Relaxed structures: amorphous In43Ge30Zn27 oxide

A learned potential made each cell by melting and quenching, and DFT then relaxed it at 0 K.

A cell of the glass, with its volume free (Ge12In18O62Zn11), relaxed in r2SCAN+rVV10:
103
Lattice="10.9607 0 0 0 10.9607 0 0 0 10.9607" pbc="T T T"
O 4.177 5.689 0.228
O 10.743 5.895 0.226
O 3.563 1.232 0.262
O 1.566 3.666 0.433
O 6.881 4.951 0.548
In 1.624 1.622 0.632
In 2.112 5.619 0.595
O 6.369 10.785 0.68
In 9.161 1.306 0.826
O 9.545 8.151 0.815
O 1.982 7.721 0.92
In 7.65 9.229 1.103
O 9.951 3.198 1.154
Ge 5.267 4.841 1.279
O 0.768 10.751 1.276
Zn 8.144 4 1.53
Zn 5.956 1.399 1.682
O 4.975 3.188 1.716
Zn 3.871 8.208 1.652
In 10.943 7.125 2.013
O 7.712 2.21 2.31
Zn 0.39 3.78 2.384
O 1.269 5.463 2.638
O 3.035 9.74 2.628
O 4.856 5.774 2.764
Ge 1.351 10.098 2.827
O 9.67 0.752 2.943
O 1.961 2.294 2.895
Zn 3.906 2.629 3.241
O 5.407 8.521 3.231
O 8.026 9.079 3.165
O 8.929 4.19 3.307
O 0.193 8.873 3.333
O 5.091 1.143 3.407
O 7.324 6.353 3.565
Ge 8.933 2.272 3.655
Zn 9.523 10.045 3.948
O 10.067 6.694 3.983
Ge 6.903 8.016 4.025
In 4.532 10.307 3.971
O 10.674 2.82 4.204
O 1.2 0.078 4.344
Zn 2.207 5.379 4.333
Ge 8.737 5.596 4.316
Ge 1.168 1.831 4.44
Ge 5.158 5.107 4.388
O 6.403 3.949 4.618
O 3.648 4.11 4.573
O 2.55 7.284 4.655
O 8.235 2.013 5.248
In 0.607 7.413 5.372
O 5.26 6.341 5.647
O 7.273 7.978 5.747
O 8.737 10.47 5.671
O 4.212 9.63 5.813
O 1.756 2.341 5.978
O 8.767 5.208 6.01
O 0.879 5.312 5.962
O 4.592 1.602 6.243
In 6.406 2.561 6.198
In 3.769 7.668 6.382
Zn 3.458 3.138 6.539
Zn 10.335 4.101 6.497
O 10.573 8.706 6.588
Ge 8.948 0.955 6.695
O 10.168 2.194 6.982
In 7.043 6.105 7.066
In 8.383 9.013 7.21
O 1.838 7.32 7.341
O 3.351 4.88 7.355
In 3.941 10.89 7.43
O 1.655 10.816 7.528
O 7.475 1.223 7.617
O 6.544 4.146 7.571
Ge 1.726 5.522 7.696
Ge 0.306 9.741 7.829
In 0.945 1.864 8.061
O 9.745 10.688 8.051
O 0.565 4.216 8.248
O 8.533 7.203 8.185
O 4.01 8.815 8.284
O 2.928 2.16 8.488
O 5.572 6.661 8.589
O 6.699 9.421 8.577
O 5.093 0.718 9.006
Zn 4.267 5.238 9.134
O 2.283 6.014 9.438
O 0.651 9.019 9.417
In 7.077 3.757 9.526
O 8.871 4.749 9.549
Ge 5.686 8.209 9.5
In 7.077 0.275 9.602
In 2.554 8.119 9.689
Ge 4.128 1.977 9.76
O 4.981 3.504 9.828
O 0.151 1.742 10.035
In 10.691 3.951 10.231
In 8.893 6.743 10.209
O 7.688 2.071 10.463
O 7.018 7.765 10.716
O 4.413 8.477 10.753
O 8.916 10.508 10.796
Zn 10.624 9.62 10.956

A cell of the glass, with its volume free (Ge12In16O59Zn11), relaxed in r2SCAN+rVV10:
98
Lattice="10.835 0 0 0 10.835 0 0 0 10.835" pbc="T T T"
In 4.924 1.586 0.18
O 6.887 5.214 0.241
In 0.718 2.066 0.414
Zn 3.196 4.328 0.533
O 9.248 7.235 0.48
O 0.947 8.562 0.457
O 3.862 9.004 0.689
In 8.171 10.599 0.816
O 9.578 1.578 0.962
O 1.383 3.919 1.087
O 3.835 5.94 1.214
O 1.714 0.323 1.358
O 4.757 3.334 1.537
In 5.632 5.398 1.951
O 4.627 0.76 2.121
O 7.227 1.686 2.063
O 7.025 9.491 2.203
O 9.636 9.869 2.284
Ge 8.85 2.225 2.407
Zn 9.379 7.948 2.401
In 4.959 9.325 2.421
Zn 2.824 1.277 2.638
O 9.501 3.854 2.654
In 0.893 9.842 2.763
O 1.147 2.131 3.146
In 1.237 4.22 3.1
O 6.872 4.333 3.224
O 8.333 6.591 3.228
In 5.638 2.451 3.304
O 5.389 7.154 3.33
O 0.309 7.934 3.311
O 3.053 9.786 3.544
Ge 8.496 4.923 3.69
O 2.373 6.045 3.673
Zn 8.262 10.352 3.65
O 9.091 1.375 3.985
O 10.691 5.432 4.325
Zn 7.026 7.608 4.31
Ge 0.997 6.813 4.425
Zn 4.129 6.177 4.532
O 4.475 4.012 4.608
Zn 0.245 1.417 4.675
O 3.621 1.539 4.668
O 5.415 10.008 4.718
O 0.762 10.442 4.815
Ge 3.799 10.597 4.917
O 8.081 9.151 5.032
O 1.776 3.821 5.192
O 6.415 2.233 5.285
O 8.495 4.417 5.381
Ge 3.264 3.059 5.625
In 8.325 2.285 5.892
Zn 0.068 4.29 5.994
Zn 5.871 3.95 6.117
O 1.261 7.432 6.072
O 10.353 2.385 6.229
O 6.994 7.146 6.28
O 4.076 6.381 6.409
In 6.591 9.369 6.424
O 3.106 10.347 6.506
In 1.12 9.456 6.601
Zn 8.353 5.903 6.836
O 4.145 3.523 7.145
O 2.16 2.08 7.275
O 10.127 5.339 7.369
O 10.372 10.543 7.417
O 5.485 0.376 7.459
O 6.784 4.793 7.602
In 2.548 6.74 7.777
O 5.095 8.709 7.762
In 5.624 6.634 7.889
In 0.22 1.623 8.049
O 7.748 10.185 7.997
O 8.079 1.99 8.068
O 1.76 4.726 8.128
Ge 4.055 10.079 8.069
Ge 2.853 3.298 8.368
O 2.383 8.925 8.404
O 10.119 8.072 8.501
Ge 9.318 9.66 8.533
Ge 6.718 0.889 8.648
Ge 10.796 4.932 8.966
O 4.004 6.31 9.207
O 7.235 7.342 9.19
O 5.87 2.437 9.347
In 7.416 3.742 9.283
O 10.82 3.221 9.407
O 3.818 0.18 9.537
O 0.914 0.683 9.708
O 9.016 5.041 9.69
O 0.669 6.319 9.814
O 3.178 2.916 10.022
O 6.646 0.264 10.323
Ge 10.613 7.842 10.254
O 9.464 9.746 10.257
Ge 7.998 6.375 10.371
In 2.218 10.01 10.479
Zn 3.87 7.326 10.775

A cell of the glass, with its volume free (Ge12In18O62Zn11), relaxed in r2SCAN+rVV10:
103
Lattice="10.9505 0 0 0 10.9505 0 0 0 10.9505" pbc="T T T"
Ge 3.893 7.586 0.032
Ge 4.826 2.644 0.222
O 10.85 2.885 0.215
In 0.395 8.126 0.214
O 10.352 9.951 0.311
In 5.838 10.092 0.446
O 5.093 4.367 0.517
O 5.501 6.88 0.49
In 1.579 1.765 0.583
O 2.338 7.282 0.809
Ge 9.272 2.364 0.919
O 8.222 3.742 0.989
O 10.893 5.574 1.282
O 7.116 0.296 1.509
O 8.548 7.184 1.5
O 2.045 3.723 1.764
O 4.794 2.221 1.933
Zn 10.431 10.69 2.067
In 8.881 5.202 2.302
O 0.106 8.212 2.321
O 5.254 9.106 2.282
O 1.317 0.732 2.352
O 9.457 1.442 2.376
Ge 0.809 4.688 2.556
Zn 6.582 1.722 2.735
In 3.88 4.013 2.717
In 5.839 7.137 2.693
Zn 1.942 7.456 2.712
O 3.984 6.052 2.969
Ge 9.329 8.032 2.984
O 6.9 5.366 3.062
Zn 7.365 10.095 3.1
O 10.357 3.865 3.227
O 9.404 9.817 3.497
O 7.56 8.184 3.63
O 1.424 5.782 3.812
O 6.022 0.314 4.001
Ge 1.788 1.215 3.992
O 7.528 2.953 4.031
O 9.538 6.539 3.955
In 4.42 9.724 4.082
O 2.622 2.751 4.233
O 2.719 8.309 4.218
O 4.976 3.899 4.519
Ge 6.646 4.39 4.496
In 9.566 2.542 4.64
O 2.729 10.89 4.666
O 5.324 7.614 4.807
In 3.559 6.546 5.047
O 0.342 1.249 5.055
Zn 0.089 6.63 5.117
O 8.633 1.04 5.658
Zn 1.846 9.305 5.694
In 9.66 10.228 5.707
In 7.149 7.583 5.785
O 10.934 8.608 5.765
O 6.969 5.336 5.927
In 6.578 0.554 5.959
In 3.669 3.221 6.039
O 7.703 9.566 6.132
O 4.895 10.135 6.072
O 9.761 4.016 6.22
O 3.21 5.185 6.528
O 5.254 2.157 6.861
O 0.675 6.332 6.945
O 3.152 7.988 6.908
Zn 0.909 1.264 7.021
O 8.608 7.101 7.335
O 1.434 10.425 7.288
O 2.046 2.793 7.36
In 0.508 4.298 7.373
Ge 4.5 9.048 7.362
In 8.28 5.067 7.556
O 5.955 8.178 7.785
In 10.568 7.902 7.893
Zn 2.545 6.422 8.031
O 6.831 0.569 8.074
O 10.326 1.538 8.173
O 7.595 3.087 8.232
O 9.645 9.769 8.159
In 7.555 9.564 8.269
Ge 6.044 2.167 8.463
O 3.861 10.229 8.525
Ge 9.161 2.546 8.933
O 4.989 3.87 8.923
Ge 2.146 10.088 8.884
Zn 2.965 3.597 8.999
O 9.788 4.227 8.961
O 1.583 4.928 9.14
O 1.441 8.472 9.234
O 7.063 5.702 9.461
O 3.989 6.446 9.531
Zn 10.295 10.93 9.616
O 1.415 0.345 9.925
O 10.112 6.98 9.862
Ge 5.414 5.382 10.007
O 5.812 1.602 10.176
O 8.783 1.515 10.331
O 7.287 9.099 10.254
Zn 0.084 4.933 10.415
In 8.096 7.24 10.44
O 3.219 2.405 10.505
O 4.016 9.297 10.801

A cell of the glass, with its volume free (Ge12In18O62Zn11), relaxed in r2SCAN+rVV10:
103
Lattice="10.9154 0 0 0 10.9154 0 0 0 10.9154" pbc="T T T"
O 3.651 9.34 0.02
O 5.612 4.781 0.206
O 6.389 0.303 0.346
O 6.171 8.105 0.37
O 3.687 6.88 0.5
O 9.741 0.613 0.553
In 1.696 7.972 0.625
O 7.577 2.752 0.673
Ge 7.109 9.616 0.746
Ge 4.043 5.225 0.836
O 1.083 5.706 1.098
Ge 4.531 8.354 1.318
Zn 10.401 9.914 1.397
In 0.444 1.78 1.494
O 4.501 2.13 1.512
Zn 6.078 3.408 1.61
O 10.174 3.56 1.63
In 9.012 7.067 1.564
Zn 8.274 1.141 1.773
O 10.79 8.092 1.925
O 1.229 10.843 1.916
Ge 5.26 0.599 2.078
O 5.617 9.711 2.108
O 8.229 9.82 2.141
O 1.763 3.256 2.314
O 2.873 8.443 2.363
O 4.064 4.818 2.539
Ge 0.59 4.674 2.631
O 5.133 7.32 2.815
O 9.878 5.685 2.902
O 6.643 1.222 3.002
O 6.914 4.189 3.228
Zn 6.471 6.026 3.228
O 3.944 0.207 3.288
O 9.602 1.389 3.288
O 7.85 7.356 3.264
Zn 3.358 3.088 3.4
In 8.946 3.674 3.533
O 1.469 5.935 3.606
In 2.072 10.036 3.609
In 3.347 6.713 3.676
In 7.133 9.186 3.903
In 0.024 7.45 3.966
O 10.854 3.807 4.173
O 10.852 9.695 4.154
Zn 6.395 2.598 4.522
Ge 9.844 0.19 4.587
O 4.576 2.219 4.688
O 2.154 8.092 4.933
Ge 4.461 0.421 5.094
O 2.56 3.852 5.148
O 5.582 9.861 5.147
O 8.31 10.475 5.208
O 8.065 2.833 5.381
O 4.461 6.04 5.473
O 2.754 10.903 5.481
O 0.017 0.973 5.729
In 0.725 2.999 5.808
O 10.251 7.085 5.799
O 7.338 7.986 6.014
Ge 3.3 4.925 6.282
O 8.022 5.381 6.399
Ge 8.736 6.987 6.565
O 5.215 0.829 6.744
Ge 2.123 7.723 6.681
Ge 8.375 3.712 6.901
O 1.998 5.962 6.902
In 5.468 7.429 6.857
In 6.891 10.346 6.927
In 1.353 10.84 7.082
O 10.096 3.502 7.173
O 3.635 8.19 7.432
O 0.925 8.773 7.383
O 1.765 2.204 7.454
O 4.07 4.003 7.544
In 3.806 1.834 7.871
O 7.103 3.34 8.07
O 9.069 7.482 8.245
O 6.024 8.97 8.325
O 7.891 0.266 8.477
O 6.055 6.258 8.472
O 2.992 10.889 8.596
O 0.05 0.278 8.661
In 0.135 2.359 8.871
Zn 10.85 8.043 8.925
In 5.518 4.392 9.004
Zn 4.207 9.382 9.04
O 9.12 2.494 9.544
In 7.336 7.514 9.518
O 4.964 2.362 9.565
O 1.416 6.854 9.646
In 7.128 1.743 9.687
O 0.125 4.287 9.731
Zn 9.399 10.682 9.653
Zn 1.616 10.764 10.065
Ge 1.385 5.257 10.339
O 0.463 9.24 10.441
O 1.589 1.774 10.549
O 2.994 4.404 10.511
O 8.413 9.093 10.52
In 9.091 4.085 10.812
O 8.438 6.06 10.804
Zn 3.381 2.32 10.856

A cell of the glass, with its volume free (Ge12In16O58Zn10), relaxed in r2SCAN+rVV10:
96
Lattice="10.6474 0 0 0 10.6474 0 0 0 10.6474" pbc="T T T"
Ge 6.089 1.682 0.043
Zn 2.07 7.319 0.161
O 7.502 2.61 0.402
O 10.34 10.206 0.443
O 0.901 5.735 0.515
In 3.607 10.146 0.508
O 2.825 3.402 0.596
Ge 9.799 6.017 0.607
Ge 1.489 2.494 1.225
O 5.116 0.911 1.377
O 7.39 8.584 1.406
Zn 4.006 4.558 1.514
O 5.883 4.755 1.459
O 2.16 8.822 1.479
In 5.613 6.986 1.582
O 2.272 1.022 1.882
O 4.589 8.862 2.071
O 9.381 6.389 2.258
In 0.514 10.287 2.3
O 0.603 3.429 2.406
O 3.761 6.378 2.478
O 8.659 3.374 2.786
Ge 2.991 7.917 2.873
Zn 3.921 1.866 2.97
In 6.002 10.106 3.007
O 6.904 6.517 3.119
Ge 8.304 7.703 3.101
O 9.608 9.054 3.09
O 3.226 3.704 3.224
In 7.049 4.421 3.325
In 1.476 5.128 3.321
O 1.377 7.199 3.322
O 10.26 1.16 3.429
Ge 9.93 2.865 3.832
O 7.139 0.898 3.912
O 5.461 3.109 4.137
O 7.158 8.826 4.144
O 1.546 9.86 4.119
O 4.247 0.392 4.293
Zn 8.84 0.051 4.355
O 3.69 8.363 4.516
O 0.121 4.281 4.707
In 0.159 8.223 4.75
Ge 4.112 4.202 4.777
O 8.95 7.196 4.782
O 2.835 5.547 4.95
Ge 3.042 9.969 5.042
O 7.819 4.528 5.31
O 9.254 2.22 5.527
O 5.308 5.439 5.524
In 6.191 1.543 5.635
O 9.674 9.676 5.831
Zn 4.139 7.002 5.874
In 9.488 5.6 6
O 3.398 3.338 6.122
In 7.503 8.325 6.216
O 0.61 6.835 6.338
Ge 6.658 4.929 6.648
O 2.367 9.703 6.648
Zn 0.52 10.611 6.597
O 7.099 10.444 6.741
In 1.878 4.862 6.757
O 6.41 3.145 6.985
O 5.423 8.118 7.015
O 4.627 1.048 7.099
O 0.892 1.794 7.081
Ge 9.999 2.666 7.052
O 7.75 6.339 7.132
O 10.49 4.336 7.403
O 3.1 6.53 7.545
Zn 1.735 7.923 7.522
In 4.488 3.015 7.927
In 5.325 10.015 8.043
O 5.697 5.095 8.316
In 8.345 0.191 8.397
O 8.967 2.199 8.42
O 10.356 10.287 8.371
O 2.498 3.718 8.498
In 4.766 6.982 8.832
O 7.634 8.904 8.848
Zn 1.65 1.991 8.871
O 1.377 8.338 9.353
O 6.512 0.459 9.543
O 4.465 8.984 9.637
O 2.209 0.302 9.724
Ge 0.713 9.921 9.734
O 5.143 2.951 9.926
Zn 2.274 4.817 10.001
In 6.736 4.564 10.179
O 6.52 6.809 10.292
O 9.438 7.457 10.301
Zn 9.287 2.83 10.388
O 8.868 4.763 10.431
Ge 7.812 8.09 10.361
O 0.456 2.337 10.459
O 3.64 6.185 10.464

A cell of the glass, with its volume free (Ge12In18O62Zn11), relaxed in r2SCAN+rVV10:
103
Lattice="10.843 0 0 0 10.843 0 0 0 10.843" pbc="T T T"
O 2.94 7.531 0.159
O 7.43 10.205 0.216
Ge 5.739 10.393 0.363
O 2.436 10.704 0.546
Zn 4.816 6.974 0.556
O 8.317 4.181 0.661
O 10.533 9.404 0.902
In 3.117 3.783 1.019
O 5.245 8.926 1.154
Zn 5.903 2.675 1.326
O 0.266 6.758 1.395
O 8.366 7.427 1.503
Zn 9.679 0.366 1.646
O 5.336 0.704 1.664
Ge 9.985 8.019 1.817
O 9.984 2.297 1.935
In 3.348 0.304 2.419
O 4.692 3.715 2.433
Ge 8.719 3.675 2.36
O 10.374 4.565 2.414
O 5.42 6.812 2.45
O 2.083 2.016 2.524
O 7.461 2.337 2.522
O 1.906 4.44 2.649
In 6.862 8.483 2.569
Ge 0.598 3.052 2.669
Ge 0.898 5.903 2.879
O 8.379 10.121 2.904
O 2.099 7.136 3.29
Zn 3.967 7.716 3.436
O 10.643 0.257 3.541
O 8.059 4.817 3.55
O 10.093 8.124 3.586
In 6.661 0.761 3.684
O 3.127 9.535 3.701
In 6.128 5.569 3.918
O 5.942 9.657 4.096
O 4.522 1.203 4.164
In 3.811 3.186 4.263
Ge 9.693 9.767 4.252
O 0.185 2.955 4.437
O 7.539 7.27 4.424
O 0.29 5.659 4.624
Zn 1.682 8.429 4.627
O 2.705 4.916 5.089
In 9.171 6.195 5.125
In 0.881 0.937 5.227
O 5.428 4.138 5.229
O 4.913 7.018 5.168
Zn 4.103 10.382 5.224
O 0.314 9.561 5.425
Ge 1.138 4.148 5.454
O 7.394 1.517 5.609
O 8.506 9.896 5.613
O 2.247 2.568 5.699
In 6.504 8.492 5.804
O 2.454 0.001 6.325
O 8.648 4.525 6.286
In 3.61 6.072 6.53
O 2.547 7.96 6.452
Ge 8.538 0.576 6.595
In 6.756 3.391 6.574
O 10.072 7.345 6.749
O 10.196 1.129 6.767
O 5.216 9.895 6.807
Zn 3.23 1.643 7.099
O 0.429 4.261 7.068
In 1.139 9.219 7.334
O 7.179 7.523 7.499
O 5.046 2.156 7.586
Ge 9.568 3.902 7.713
Zn 3.923 8.909 7.827
Zn 5.902 0.462 8.039
O 8.157 2.757 8.015
O 3.102 4.611 8.107
O 6.112 4.866 8.063
O 7.801 10.835 8.093
O 4.42 7.089 8.316
Ge 10.136 6.941 8.412
Ge 6.127 6.577 8.482
O 2.015 1.532 8.736
Zn 0.032 1.049 8.841
Zn 1.489 3.508 8.895
O 9.393 5.363 8.856
O 0.969 7.289 8.944
O 10.828 9.92 8.877
O 2.641 9.811 8.961
O 10.394 2.957 9.053
In 4.882 3.566 9.251
In 2.612 6 9.685
O 9.201 7.748 9.691
In 8.882 9.821 9.687
O 4.876 10.79 9.698
Ge 3.097 0.601 9.899
In 8.447 2.486 10.141
O 6.479 6.772 10.19
O 6.406 2.525 10.336
O 9.592 0.825 10.508
O 3.708 2.196 10.551
O 1.579 4.406 10.596
In 1.468 8.903 10.576
O 4.356 5.07 10.693
In 8.343 6.078 10.731
